Relaxed surfaces of AgSn2Rh3 (P-3m1)

Miller indices refer to the conventional cell with roughly a = 4.5 Å, c = 5.5 Å. A slab's termination, or an adsorbate's site, needn't be the most stable one. Unless it was free, the lattice is the bulk crystal's, which may come from another functional.

A (0001) slab (4 Ag, 12 Rh and 8 Sn atoms), relaxed in r2SCAN:
24
Lattice="4.4788 0 0 0 7.7575 0 0 0 25.642" pbc="T T F"
Ag 0 0.016 7.293
Rh 2.239 1.257 8.557
Rh 0 5.207 8.578
Sn 0 2.622 8.829
Sn 2.239 6.427 8.884
Rh 2.239 3.858 9.964
Rh 0 0.011 10.068
Sn 2.239 1.295 11.143
Sn 0 5.167 11.148
Rh 0 2.58 11.724
Rh 2.239 6.47 11.729
Ag 2.239 3.879 12.787
Ag 0 0 12.855
Rh 2.239 1.299 13.918
Rh 0 5.166 13.913
Sn 0 2.584 14.499
Sn 2.239 6.469 14.494
Rh 2.239 3.868 15.574
Rh 0 0.021 15.678
Sn 2.239 1.257 16.813
Sn 0 5.209 16.758
Rh 0 2.622 17.085
Rh 2.239 6.429 17.064
Ag 2.239 3.863 18.349

A (0001) slab with H2O added as an adsorbate (8 Ag, 2 H, 1 O, 24 Rh and 16 Sn atoms), relaxed in r2SCAN with the first 26 atoms held:
51
Lattice="4.4788 7.7575 0 -4.4788 7.7575 0 0 0 25.642" pbc="T T F"
Ag 0 0.016 6.043
Ag 0 7.773 6.043
Rh 0 5.207 7.328
Rh -2.239 9.014 7.307
Rh 2.239 9.014 7.307
Rh 0 12.965 7.328
Sn 0 2.622 7.579
Sn -2.239 6.427 7.634
Sn 2.239 6.427 7.634
Sn 0 10.38 7.579
Rh -2.239 11.615 8.714
Rh 2.239 11.615 8.714
Rh 0 0.011 8.818
Rh 0 7.768 8.818
Sn 0 5.167 9.898
Sn -2.239 9.053 9.893
Sn 2.239 9.053 9.893
Sn 0 12.924 9.898
Rh 0 2.58 10.474
Rh -2.239 6.47 10.479
Rh 2.239 6.47 10.479
Rh 0 10.337 10.474
Ag -2.239 3.879 11.537
Ag 2.239 3.879 11.537
Ag 0 0 11.605
Ag 0 7.757 11.605
Rh 0 5.166 12.669
Rh -2.24 9.055 12.678
Rh 2.238 9.056 12.679
Rh 0.001 12.925 12.674
Sn -2.239 6.469 13.248
Sn 2.241 6.467 13.24
Sn 0 2.582 13.251
Sn -0.004 10.342 13.251
Rh 2.236 11.625 14.323
Rh 0.005 0.02 14.437
Rh -0.003 7.78 14.434
Rh -2.247 11.621 14.358
Sn 0.001 5.207 15.493
Sn -0.005 12.965 15.514
Sn -2.242 9.017 15.575
Sn 2.238 9.014 15.577
Rh -0.013 2.62 15.837
Rh -2.239 6.428 15.823
Rh 2.235 6.437 15.805
Rh 0.003 10.377 15.832
Ag -2.2 11.616 17.149
Ag 2.243 11.626 17.101
H 0.192 3.671 18.848
O 0.981 4.125 19.183
H 0.727 5.055 19.192

A (0001) slab with H2O added as an adsorbate (8 Ag, 2 H, 1 O, 24 Rh and 16 Sn atoms), relaxed in r2SCAN with the first 26 atoms held:
51
Lattice="4.4788 7.7575 0 -4.4788 7.7575 0 0 0 25.642" pbc="T T F"
Ag 0 0.016 6.043
Ag 0 7.773 6.043
Rh 0 5.207 7.328
Rh -2.239 9.014 7.307
Rh 2.239 9.014 7.307
Rh 0 12.965 7.328
Sn 0 2.622 7.579
Sn -2.239 6.427 7.634
Sn 2.239 6.427 7.634
Sn 0 10.38 7.579
Rh -2.239 11.615 8.714
Rh 2.239 11.615 8.714
Rh 0 0.011 8.818
Rh 0 7.768 8.818
Sn 0 5.167 9.898
Sn -2.239 9.053 9.893
Sn 2.239 9.053 9.893
Sn 0 12.924 9.898
Rh 0 2.58 10.474
Rh -2.239 6.47 10.479
Rh 2.239 6.47 10.479
Rh 0 10.337 10.474
Ag -2.239 3.879 11.537
Ag 2.239 3.879 11.537
Ag 0 0 11.605
Ag 0 7.757 11.605
Rh 0 5.167 12.674
Rh -2.239 9.054 12.678
Rh 2.239 9.053 12.679
Rh 0 12.925 12.674
Sn -0.001 2.584 13.248
Sn -2.239 6.467 13.247
Sn 2.239 6.464 13.245
Sn 0.001 10.341 13.248
Rh 2.239 11.629 14.328
Rh -0.002 0.016 14.434
Rh 0.002 7.774 14.434
Rh -2.239 11.613 14.359
Sn 0.002 5.204 15.516
Sn -2.239 9.015 15.548
Sn -0.002 12.962 15.516
Sn 2.239 9.01 15.577
Rh -0.006 2.613 15.831
Rh -2.239 6.43 15.823
Rh 2.239 6.429 15.815
Rh 0.006 10.37 15.831
Ag 2.239 3.904 17.15
Ag 2.239 11.617 17.102
H -3.001 9.758 19.014
H -1.477 9.758 19.014
O -2.239 10.323 19.194

A (0001) slab with NH3 added as an adsorbate (8 Ag, 3 H, 1 N, 24 Rh and 16 Sn atoms), relaxed in r2SCAN with the first 26 atoms held:
52
Lattice="4.4788 7.7575 0 -4.4788 7.7575 0 0 0 25.642" pbc="T T F"
Ag 0 0.016 6.043
Ag 0 7.773 6.043
Rh 0 5.207 7.328
Rh -2.239 9.014 7.307
Rh 2.239 9.014 7.307
Rh 0 12.965 7.328
Sn 0 2.622 7.579
Sn -2.239 6.427 7.634
Sn 2.239 6.427 7.634
Sn 0 10.38 7.579
Rh -2.239 11.615 8.714
Rh 2.239 11.615 8.714
Rh 0 0.011 8.818
Rh 0 7.768 8.818
Sn 0 5.167 9.898
Sn -2.239 9.053 9.893
Sn 2.239 9.053 9.893
Sn 0 12.924 9.898
Rh 0 2.58 10.474
Rh -2.239 6.47 10.479
Rh 2.239 6.47 10.479
Rh 0 10.337 10.474
Ag -2.239 3.879 11.537
Ag 2.239 3.879 11.537
Ag 0 0 11.605
Ag 0 7.757 11.605
Rh 0 5.166 12.669
Rh -2.24 9.055 12.677
Rh 2.238 9.056 12.681
Rh 0.001 12.925 12.672
Sn 0.001 2.582 13.25
Sn -2.24 6.469 13.248
Sn 2.24 6.467 13.237
Sn -0.004 10.342 13.249
Rh 2.237 11.628 14.32
Rh 0.006 0.019 14.437
Rh -0.005 7.779 14.433
Rh -2.244 11.62 14.373
Sn 0 5.208 15.496
Sn -0.005 12.965 15.514
Sn -2.241 9.02 15.574
Sn 2.237 9.015 15.577
Rh -0.017 2.618 15.83
Rh -2.24 6.43 15.824
Rh 2.235 6.444 15.797
Rh 0.006 10.376 15.83
Ag 2.239 11.629 17.096
Ag -2.211 11.621 17.155
H 0.507 3.763 19.273
N 1.418 4.211 19.278
H 1.267 5.205 19.407
H 1.94 3.863 20.072

A (10-12) slab (4 Ag, 12 Rh and 8 Sn atoms), relaxed in r2SCAN:
24
Lattice="4.4788 0 0 0 9.5799 0 0 0 21.6227" pbc="T T F"
Sn 0 6.505 7.186
Ag 0 3.388 7.25
Sn 0 0.225 7.413
Rh 2.239 8.084 7.545
Rh 2.239 1.657 7.551
Rh 2.239 5.164 7.699
Rh 0 8.1 9.537
Sn 2.239 3.308 9.573
Rh 0 4.891 9.708
Ag 2.239 0.145 9.755
Rh 0 1.856 9.759
Sn 2.239 6.661 9.839
Sn 0 0.093 11.784
Rh 2.239 1.862 11.915
Rh 2.239 4.898 11.864
Ag 0 6.608 11.868
Sn 0 3.446 12.05
Rh 2.239 8.233 12.086
Rh 0 1.59 13.924
Rh 0 5.097 14.072
Rh 0 8.249 14.078
Sn 2.239 6.529 14.21
Sn 2.239 0.248 14.437
Ag 2.239 3.365 14.372

A (10-12) slab with H2O added as an adsorbate (8 Ag, 2 H, 1 O, 24 Rh and 16 Sn atoms), relaxed in r2SCAN with the first 24 atoms held:
51
Lattice="8.9575 0 0 0 9.5799 0 0 0 21.6227" pbc="T T F"
Sn 0 6.505 5.936
Sn 4.479 6.505 5.936
Ag 0 3.388 6
Ag 4.479 3.388 6
Sn 0 0.225 6.163
Sn 4.479 0.225 6.163
Rh 2.239 1.657 6.301
Rh 6.718 1.657 6.301
Rh 2.239 8.084 6.295
Rh 6.718 8.084 6.295
Rh 2.239 5.164 6.449
Rh 6.718 5.164 6.449
Sn 2.239 3.308 8.323
Sn 6.718 3.308 8.323
Rh 0 8.1 8.287
Rh 4.479 8.1 8.287
Ag 2.239 0.145 8.505
Ag 6.718 0.145 8.505
Rh 0 1.856 8.509
Rh 4.479 1.856 8.509
Rh 0 4.891 8.458
Rh 4.479 4.891 8.458
Sn 2.239 6.661 8.589
Sn 6.718 6.661 8.589
Sn 0 0.101 10.531
Sn 4.479 0.092 10.53
Rh 2.238 4.898 10.605
Rh 6.721 4.898 10.61
Ag 4.48 6.615 10.612
Rh 2.232 1.861 10.656
Rh 6.726 1.861 10.659
Ag 0 6.575 10.667
Sn 4.48 3.443 10.792
Sn 0 3.464 10.816
Rh 2.233 8.237 10.831
Rh 6.726 8.237 10.833
Rh 0.001 1.621 12.681
Rh 4.479 1.587 12.67
Rh 4.476 5.098 12.807
Rh 0 8.286 12.824
Rh 4.481 8.256 12.83
Rh 8.954 5.063 12.939
Sn 2.252 6.538 12.925
Sn 6.706 6.536 12.936
Ag 2.28 3.354 13.093
Ag 6.678 3.356 13.1
Sn 2.238 0.259 13.185
Sn 6.721 0.26 13.188
H 0.019 3.607 15.196
O 8.951 4.574 15.239
H 0.858 4.833 15.578

A (10-12) slab with H2O added as an adsorbate (8 Ag, 2 H, 1 O, 24 Rh and 16 Sn atoms), relaxed in r2SCAN with the first 24 atoms held:
51
Lattice="8.9575 0 0 0 9.5799 0 0 0 21.6227" pbc="T T F"
Sn 0 6.505 5.936
Sn 4.479 6.505 5.936
Ag 0 3.388 6
Ag 4.479 3.388 6
Sn 0 0.225 6.163
Sn 4.479 0.225 6.163
Rh 2.239 1.657 6.301
Rh 6.718 1.657 6.301
Rh 2.239 8.084 6.295
Rh 6.718 8.084 6.295
Rh 2.239 5.164 6.449
Rh 6.718 5.164 6.449
Sn 2.239 3.308 8.323
Sn 6.718 3.308 8.323
Rh 0 8.1 8.287
Rh 4.479 8.1 8.287
Ag 2.239 0.145 8.505
Ag 6.718 0.145 8.505
Rh 0 1.856 8.509
Rh 4.479 1.856 8.509
Rh 0 4.891 8.458
Rh 4.479 4.891 8.458
Sn 2.239 6.661 8.589
Sn 6.718 6.661 8.589
Sn 4.481 0.092 10.53
Sn 8.953 0.086 10.528
Rh 2.239 4.892 10.623
Rh 6.718 4.897 10.609
Ag 0.001 6.611 10.61
Ag 4.477 6.606 10.616
Rh 2.236 1.862 10.68
Rh 6.718 1.863 10.661
Sn 0.001 3.445 10.804
Sn 4.476 3.446 10.803
Rh 2.239 8.238 10.833
Rh 6.716 8.232 10.837
Rh 4.482 1.587 12.668
Rh 8.943 1.575 12.668
Rh 4.485 5.099 12.823
Rh 8.936 5.115 12.814
Rh 4.479 8.247 12.826
Rh 8.955 8.241 12.83
Sn 2.237 6.534 12.952
Sn 6.712 6.537 12.969
Ag 6.722 3.365 13.12
Sn 2.239 0.236 13.169
Sn 6.713 0.24 13.189
Ag 2.236 3.36 13.156
H 0.703 2.609 15.398
H 0.739 4.131 15.413
O 1.308 3.355 15.513

A (10-12) slab with NH3 added as an adsorbate (8 Ag, 3 H, 1 N, 24 Rh and 16 Sn atoms), relaxed in r2SCAN with the first 24 atoms held:
52
Lattice="8.9575 0 0 0 9.5799 0 0 0 21.6227" pbc="T T F"
Sn 0 6.505 5.936
Sn 4.479 6.505 5.936
Ag 0 3.388 6
Ag 4.479 3.388 6
Sn 0 0.225 6.163
Sn 4.479 0.225 6.163
Rh 2.239 1.657 6.301
Rh 6.718 1.657 6.301
Rh 2.239 8.084 6.295
Rh 6.718 8.084 6.295
Rh 2.239 5.164 6.449
Rh 6.718 5.164 6.449
Sn 2.239 3.308 8.323
Sn 6.718 3.308 8.323
Rh 0 8.1 8.287
Rh 4.479 8.1 8.287
Ag 2.239 0.145 8.505
Ag 6.718 0.145 8.505
Rh 0 1.856 8.509
Rh 4.479 1.856 8.509
Rh 0 4.891 8.458
Rh 4.479 4.891 8.458
Sn 2.239 6.661 8.589
Sn 6.718 6.661 8.589
Sn 0 0.103 10.53
Sn 4.479 0.093 10.531
Rh 2.234 4.896 10.604
Rh 6.723 4.896 10.604
Ag 4.479 6.615 10.611
Rh 2.231 1.862 10.657
Rh 6.726 1.862 10.657
Ag 0 6.564 10.68
Sn 4.479 3.444 10.789
Sn 0 3.467 10.83
Rh 2.229 8.237 10.828
Rh 6.728 8.237 10.828
Rh 0 1.617 12.681
Rh 4.479 1.592 12.672
Rh 4.479 5.093 12.806
Rh 0 8.285 12.822
Rh 4.479 8.253 12.832
Sn 2.262 6.537 12.92
Sn 6.696 6.537 12.92
Rh 0 5.075 13
Ag 2.275 3.355 13.095
Ag 6.682 3.355 13.095
Sn 2.239 0.258 13.183
Sn 6.719 0.258 13.183
N 0 4.701 15.159
H 0 3.7 15.326
H 0.821 5.095 15.603
H 8.137 5.095 15.603

A (10-12) slab with NH3 added as an adsorbate (8 Ag, 3 H, 1 N, 24 Rh and 16 Sn atoms), relaxed in r2SCAN with the first 24 atoms held:
52
Lattice="8.9575 0 0 0 9.5799 0 0 0 21.6227" pbc="T T F"
Sn 0 6.505 5.936
Sn 4.479 6.505 5.936
Ag 0 3.388 6
Ag 4.479 3.388 6
Sn 0 0.225 6.163
Sn 4.479 0.225 6.163
Rh 2.239 1.657 6.301
Rh 6.718 1.657 6.301
Rh 2.239 8.084 6.295
Rh 6.718 8.084 6.295
Rh 2.239 5.164 6.449
Rh 6.718 5.164 6.449
Sn 2.239 3.308 8.323
Sn 6.718 3.308 8.323
Rh 0 8.1 8.287
Rh 4.479 8.1 8.287
Ag 2.239 0.145 8.505
Ag 6.718 0.145 8.505
Rh 0 1.856 8.509
Rh 4.479 1.856 8.509
Rh 0 4.891 8.458
Rh 4.479 4.891 8.458
Sn 2.239 6.661 8.589
Sn 6.718 6.661 8.589
Sn 4.485 0.089 10.529
Sn 8.951 0.089 10.529
Rh 2.239 4.887 10.627
Rh 6.718 4.896 10.606
Ag 0.003 6.606 10.612
Ag 4.475 6.606 10.612
Rh 2.239 1.866 10.692
Rh 6.718 1.864 10.658
Sn 0.002 3.446 10.811
Sn 4.476 3.446 10.811
Rh 2.239 8.243 10.824
Rh 6.718 8.228 10.833
Rh 4.495 1.572 12.669
Rh 8.94 1.571 12.669
Rh 4.494 5.11 12.824
Rh 8.94 5.113 12.824
Rh 4.482 8.238 12.827
Rh 8.954 8.237 12.827
Sn 2.239 6.542 12.936
Sn 6.717 6.538 12.972
Ag 6.718 3.366 13.115
Sn 2.239 0.225 13.156
Sn 6.717 0.23 13.192
Ag 2.237 3.343 13.162
N 2.198 3.522 15.507
H 3.083 3.888 15.837
H 1.466 4.168 15.778
H 2.026 2.635 15.965
